Relaxed surfaces of PrBr2C12 (Immm)

Miller indices refer to the conventional cell with roughly a = 7.4 Å, b = 8.6 Å, c = 13.8 Å. A slab's termination, or an adsorbate's site, needn't be the most stable one. Unless it was free, the lattice is the bulk crystal's, which may come from another functional.

A (132) slab (20 Br, 120 C and 10 Pr atoms), relaxed in r2SCAN+rVV10 with the first 52 atoms held:
150
Lattice="8.7513 0 0 4.7793 19.5559 0 0 0 27.8776" pbc="T T F"
Pr 4.393 13.768 11.808
C 9.454 3.874 11.888
C 9.727 16.912 11.881
C 8.594 2.769 12.086
C 4.348 9.287 12.095
C 3.485 8.189 12.309
C 8.004 14.71 12.293
C 6.86 0.55 12.497
C 7.137 13.604 12.504
Br 3.87 2.699 12.707
C 1.741 5.956 12.723
Br 10.635 12.477 12.707
C 10.779 18.997 12.691
C 9.632 4.848 12.917
C 5.382 11.349 12.91
C 4.516 10.243 13.121
C 9.035 16.764 13.105
C 7.898 2.628 13.328
C 8.172 15.666 13.319
C 7.038 1.523 13.527
C 2.793 8.041 13.533
Pr 8.126 11.185 13.606
C 1.924 6.927 13.738
C 6.443 13.463 13.744
Br 5.435 5.818 13.939
Br 12.2 15.596 13.939
C 10.089 18.857 13.923
C 5.561 12.335 13.955
C 8.947 4.708 14.14
C 9.207 17.729 14.133
Pr 2.744 0.45 14.272
C 8.077 3.595 14.345
C 3.833 10.113 14.351
C 2.972 9.008 14.55
C 7.478 15.525 14.559
C 6.355 1.392 14.757
C 6.615 14.428 14.773
C 5.488 0.286 14.968
C 9.99 6.788 14.961
C 9.13 5.679 15.154
Br 7 8.937 15.171
C 4.871 12.194 15.187
Br 5.014 18.715 15.171
C 4.01 11.086 15.38
C 8.512 17.587 15.373
C 7.385 3.446 15.568
C 7.645 16.482 15.584
C 6.523 2.349 15.782
C 2.277 8.866 15.791
C 10.168 7.761 15.99
C 5.923 14.279 15.996
Pr 11.256 17.423 16.069
Br 9.471 9.165 7.065
C 8.666 13.25 7.791
C 7.985 12.233 7.936
C 12.871 18.207 8.186
C 2.57 4.323 8.266
C 11.837 17.457 8.313
C 6.178 9.774 8.429
C 9.831 15.407 8.429
C 1.936 3.292 8.502
C 5.418 8.821 8.633
C 9.042 14.288 8.653
Pr 6.567 18.293 8.779
C 0.464 0.741 8.949
C 3.699 6.516 8.883
C 2.908 5.378 9.138
C 7.354 11.875 9.131
C 12.971 19.346 9.098
Pr 9.97 7.643 9.216
C 6.523 10.763 9.348
Br 5.571 2.806 9.358
Br 3.556 12.807 9.398
C 11.003 17.272 9.41
C 10.064 16.231 9.537
C 1.256 2.954 9.673
C 4.738 8.514 9.805
C 0.466 1.807 9.887
Br 7.544 6.146 9.906
C 3.901 7.383 9.996
C 8.431 13.977 9.964
C 7.604 12.828 10.174
Br 5.514 16.04 10.344
C 12.154 19.271 10.272
C 2.241 5.116 10.438
C 11.257 18.2 10.455
C 5.876 10.556 10.614
C 1.406 3.981 10.661
C 5.002 9.457 10.841
C 9.473 16.008 10.823
Pr 5.077 4.934 10.989
C 8.643 14.884 11.029
C 8.446 1.768 11.079
C 7.562 0.679 11.285
C 3.28 7.227 11.282
C 6.961 12.634 11.441
C 2.417 6.096 11.49
Br 9.035 9.317 11.481
Br 7.162 19.091 11.522
C 6.086 11.501 11.657
C 10.576 18.033 11.682
C 4.751 0.159 16.202
C 5.083 13.154 16.202
Br 8.632 12.154 16.254
Br 1.788 2.323 16.362
C 8.481 5.519 16.402
C 8.657 18.581 16.42
C 7.608 4.39 16.611
C 3.335 10.939 16.608
Pr 5.869 6.701 16.834
C 2.458 9.848 16.812
C 6.954 16.347 16.822
C 5.839 2.197 17.023
C 6.115 15.231 17.026
C 4.932 1.126 17.232
C 9.482 7.642 17.227
C 4.408 12.985 17.433
C 8.663 6.499 17.468
C 3.533 11.894 17.631
Br 10.116 15.263 17.6
C 7.944 18.436 17.654
C 7.009 4.214 17.903
Br 3.359 5.519 17.934
C 7.089 17.308 17.855
C 10.465 9.793 18.02
C 6.114 3.135 18.067
C 9.665 8.648 18.228
C 5.44 15.077 18.274
C 4.597 13.97 18.436
Br 12.008 18.627 18.414
C 4.217 0.959 18.466
Pr 9.644 4.1 18.507
Br 5.373 8.753 18.53
C 8.112 19.443 18.661
C 8.05 6.211 18.787
C 11.48 11.801 18.813
C 10.48 10.836 18.968
C 7.37 4.993 19.057
C 6.33 17.095 19.107
C 5.376 2.846 19.209
Pr 9.02 12.805 19.172
C 5.52 15.991 19.335
C 4.535 1.959 19.393
C 9.025 8.274 19.401
C 3.789 13.747 19.543
C 8.413 7.236 19.677
C 11.58 12.941 19.724
C 7.333 19.219 19.811
C 6.634 18.203 19.903
Br 6.899 12.324 20.795

A (231) slab (20 Br, 120 C and 10 Pr atoms), relaxed in r2SCAN+rVV10 with the first 56 atoms held:
150
Lattice="8.7513 0 0 0.1689 21.6946 0 0 0 26.6633" pbc="T T F"
C 0.769 10.553 11.292
C 6.668 17.798 11.305
C 4.496 4.439 11.497
Pr 7.657 15.148 11.516
C 7.534 18.909 11.483
C 5.358 5.544 11.67
C 2.503 12.779 11.662
C 0.506 21.12 11.846
C 3.363 13.886 11.851
C 1.206 0.543 12.032
C 7.088 7.76 12.02
Br 6.446 1.654 12.221
C 7.97 8.893 12.207
Br 6.53 12.501 12.221
C 5.091 16.11 12.236
C 2.935 2.766 12.411
C 5.973 17.243 12.422
C 3.804 3.883 12.597
C 0.947 11.117 12.591
C 1.807 12.224 12.781
C 7.702 19.459 12.773
Pr 5.404 9.855 12.927
C 8.565 20.564 12.945
C 5.526 6.094 12.96
C 6.393 7.205 13.138
C 3.541 14.45 13.151
C 1.389 1.11 13.317
Br 2.895 8.334 13.332
C 4.401 15.559 13.346
Br 2.98 19.182 13.332
C 2.25 2.218 13.513
C 8.148 9.463 13.525
Pr 0.386 6.814 13.737
C 0.264 10.575 13.704
C 6.145 17.799 13.718
C 3.983 4.445 13.882
C 7.008 18.904 13.89
C 4.843 5.552 14.072
C 1.986 12.786 14.066
C 8.737 21.121 14.241
C 2.856 13.903 14.253
C 0.699 0.559 14.427
Br 8.011 4.167 14.442
Br 8.095 15.014 14.442
C 6.572 7.776 14.457
C 7.454 8.908 14.643
C 4.584 16.126 14.631
C 2.427 2.783 14.812
C 5.453 17.243 14.818
C 3.288 3.889 15.002
C 0.432 11.125 14.994
Pr 6.885 1.52 15.147
C 1.294 12.23 15.166
C 7.176 19.454 15.18
C 5.021 6.116 15.371
C 8.042 20.566 15.359
Br 4.297 18.08 5.528
Br 5.969 0.716 6.147
Pr 5.932 19.555 7.137
C 2.043 11.143 7.962
C 2.77 12.136 8.031
C 8.414 19.814 7.956
Br 8.335 3.316 8.235
C 6.447 6.29 8.244
C 0.551 20.685 8.223
Pr 2.286 4.555 8.444
C 7.286 7.186 8.438
C 2.272 1.211 8.49
C 4.593 14.559 8.477
C 5.331 15.538 8.607
Pr 5.661 2.043 8.682
C 3.089 2.273 8.653
C 0.477 9.295 8.679
C 6.938 18.005 8.829
C 1.266 10.42 8.871
C 4.819 4.508 9.016
C 7.866 19.01 9.055
C 5.706 5.591 9.213
C 3.008 12.787 9.25
C 3.857 13.877 9.441
C 0.962 21.217 9.452
C 1.664 0.587 9.622
C 7.612 7.794 9.645
Br 5.08 20.994 9.562
C 8.524 8.862 9.805
C 5.59 16.199 9.811
C 3.379 2.787 10.012
C 6.424 17.342 9.968
C 4.263 3.926 10.185
C 1.447 11.089 10.176
Br 4.732 9.741 10.285
Br 1.143 16.099 10.326
C 2.305 12.219 10.359
C 8.197 19.483 10.374
C 5.999 6.116 10.536
C 0.309 20.584 10.558
C 6.898 7.205 10.721
C 4.051 14.447 10.742
C 1.883 1.104 10.93
C 4.904 15.576 10.923
Br 1.306 5.676 10.981
C 2.744 2.206 11.13
C 8.67 9.438 11.1
Br 4.703 11.385 15.356
C 3.068 14.423 15.548
C 5.855 7.245 15.557
C 0.911 1.096 15.749
C 3.961 15.507 15.742
Pr 2.208 20.13 15.763
C 1.772 2.216 15.933
C 7.506 9.578 15.897
Br 4.582 21.671 16.027
C 8.327 10.726 16.058
C 5.741 17.707 16.138
C 3.456 4.476 16.298
C 6.6 18.834 16.325
Br 0.993 7.068 16.367
C 1.314 12.875 16.431
C 4.288 5.627 16.471
C 2.315 13.894 16.645
C 8.305 21.028 16.707
C 5.882 7.93 16.808
C 0.274 0.449 16.866
C 6.645 9.109 16.916
Br 1.373 17.71 16.987
C 4.282 15.931 17.075
C 1.989 2.751 17.244
C 8.215 11.573 17.229
C 5.189 16.988 17.263
C 2.779 3.893 17.417
C 0.325 12.662 17.405
Br 6.353 2.836 17.462
Pr 8.748 15.047 17.569
C 6.965 19.352 17.656
C 4.408 6.347 17.759
C 5.123 7.524 17.906
C 2.494 14.547 17.917
C 7.809 20.435 17.872
C 6.59 10.008 17.985
Pr 4.799 12.643 18.004
C 0.629 1 18.094
C 7.138 11.145 18.09
C 3.548 15.3 18.1
C 1.345 2.004 18.232
C 5.595 17.529 18.492
C 2.998 4.574 18.622
C 6.343 18.509 18.589
C 3.667 5.607 18.683
Br 6.669 14.383 19.444
Br 3.119 11.313 19.582

A (130) slab (20 Br, 120 C and 10 Pr atoms), relaxed in r2SCAN+rVV10 with the first 52 atoms held:
150
Lattice="13.6436 0 0 7.0807 11.6624 0 0 0 28.8083" pbc="T T F"
C 3.125 1.759 12.198
C 16.944 9.535 12.191
C 1.907 1.073 12.412
C 8.811 4.959 12.421
C 14.511 8.166 12.635
C 7.597 4.275 12.652
C 13.289 7.478 12.861
C 20.181 11.356 12.854
Br 8.505 0.947 13.079
C 5.132 2.888 13.097
Pr 13.243 4.651 13.079
Br 5.224 6.778 13.079
Pr 10.848 8.906 13.079
C 18.959 10.669 13.062
C 3.911 2.201 13.305
C 10.802 6.079 13.297
C 9.58 5.391 13.524
C 16.494 9.282 13.507
C 1.46 0.822 13.747
C 15.28 8.598 13.737
C 0.242 0.136 13.961
C 7.148 4.022 13.968
C 5.918 3.33 14.188
C 12.843 7.227 14.195
Br 11.517 2.642 14.404
C 11.597 6.526 14.421
Br 8.235 8.473 14.404
C 18.517 10.42 14.387
C 3.471 1.953 14.62
C 17.271 9.719 14.613
C 2.242 1.262 14.841
C 9.148 5.148 14.848
C 7.929 4.462 15.061
C 14.834 8.348 15.071
C 13.62 7.664 15.301
C 20.534 11.555 15.284
C 5.479 3.083 15.503
C 19.312 10.867 15.511
Pr 9.79 0.633 15.729
C 4.258 2.396 15.712
Br 14.528 4.337 15.729
C 11.154 6.277 15.746
Pr 5.622 8.04 15.729
Br 11.247 10.168 15.729
C 16.825 9.468 15.947
C 9.933 5.59 15.955
C 1.792 1.009 16.157
C 15.603 8.78 16.174
C 0.578 0.325 16.387
C 7.483 4.211 16.397
C 6.264 3.525 16.61
C 13.17 7.411 16.617
Br 7.394 7.462 6.136
Pr 8.904 9.542 7.834
Pr 5.065 6.669 7.854
C 13.058 6.599 8.136
C 14.262 6.871 8.091
C 6.629 9.748 8.377
C 3.907 3.31 8.463
C 3.075 2.408 8.65
C 9.965 5.941 8.566
C 5.525 8.957 8.611
Br 12.503 11.302 8.612
C 8.831 5.515 8.837
C 16.531 7.787 8.862
C 8.136 11.635 8.911
C 15.173 7.439 8.999
Br 9.248 1.407 9.171
C 5.969 4.593 9.237
C 6.988 10.848 9.227
C 12.296 6.61 9.315
C 4.896 3.692 9.415
C 10.965 6.171 9.518
C 18.31 9.286 9.706
C 2.657 1.711 9.779
C 17.029 8.641 9.882
C 1.595 0.769 9.956
C 8.244 5.139 10.037
C 14.406 7.617 10.237
C 6.954 4.564 10.256
C 13.075 7.108 10.412
Pr 6.891 1.174 10.48
C 19.989 10.906 10.491
C 4.624 3.006 10.683
Br 9.33 8.948 10.676
C 18.796 10.17 10.703
Br 12.527 3.224 10.829
C 10.469 5.923 10.847
C 3.489 2.143 10.874
C 9.189 5.338 11.095
C 16.313 8.865 11.107
C 1.147 0.592 11.306
C 15.059 8.245 11.321
C 7.018 11.546 11.545
C 6.708 4.004 11.556
C 12.523 7.007 11.73
C 5.487 3.298 11.782
C 11.268 6.327 11.952
C 18.196 10.169 11.983
Br 15.796 5.039 12.119
Br 12.607 10.924 12.311
Br 7.058 0.15 16.524
C 11.963 6.693 16.83
C 18.882 10.561 16.857
C 3.775 2.208 17.034
Br 4.051 6.025 17.007
C 17.655 9.837 17.076
C 2.557 1.486 17.257
C 9.477 5.369 17.267
C 8.224 4.736 17.495
C 15.265 8.354 17.486
C 14.052 7.654 17.703
Br 7.77 8.086 17.734
C 7.291 11.601 17.704
C 5.738 3.44 17.926
C 19.739 10.866 17.952
C 4.503 2.753 18.143
C 11.531 6.408 18.146
Br 10.072 1.772 18.182
C 10.255 5.822 18.357
C 17.372 9.282 18.364
Pr 11.84 11.571 18.421
C 16.205 8.483 18.537
C 2.163 1.199 18.609
C 1.082 0.285 18.782
Pr 15.421 4.467 18.802
C 7.651 4.786 18.802
C 6.395 4.167 18.979
C 13.801 7.054 18.982
C 12.439 6.676 19.241
C 19.477 10.262 19.223
Br 13.073 3.292 19.408
C 18.389 9.379 19.374
C 3.863 2.641 19.475
C 2.768 1.809 19.742
C 9.642 5.775 19.667
C 16.021 7.575 19.684
C 8.284 5.478 19.872
C 14.879 6.779 19.862
C 7.741 11.308 19.931
C 5.611 4.123 20.133
Br 10.468 9.602 20.077
C 6.891 10.398 20.18
Br 6.661 0.146 20.328
C 4.523 3.564 20.338
C 11.727 6.49 20.409
C 17.204 7.723 20.415
C 18.246 8.413 20.411
Pr 8.133 7.852 20.533
C 10.503 6.363 20.666
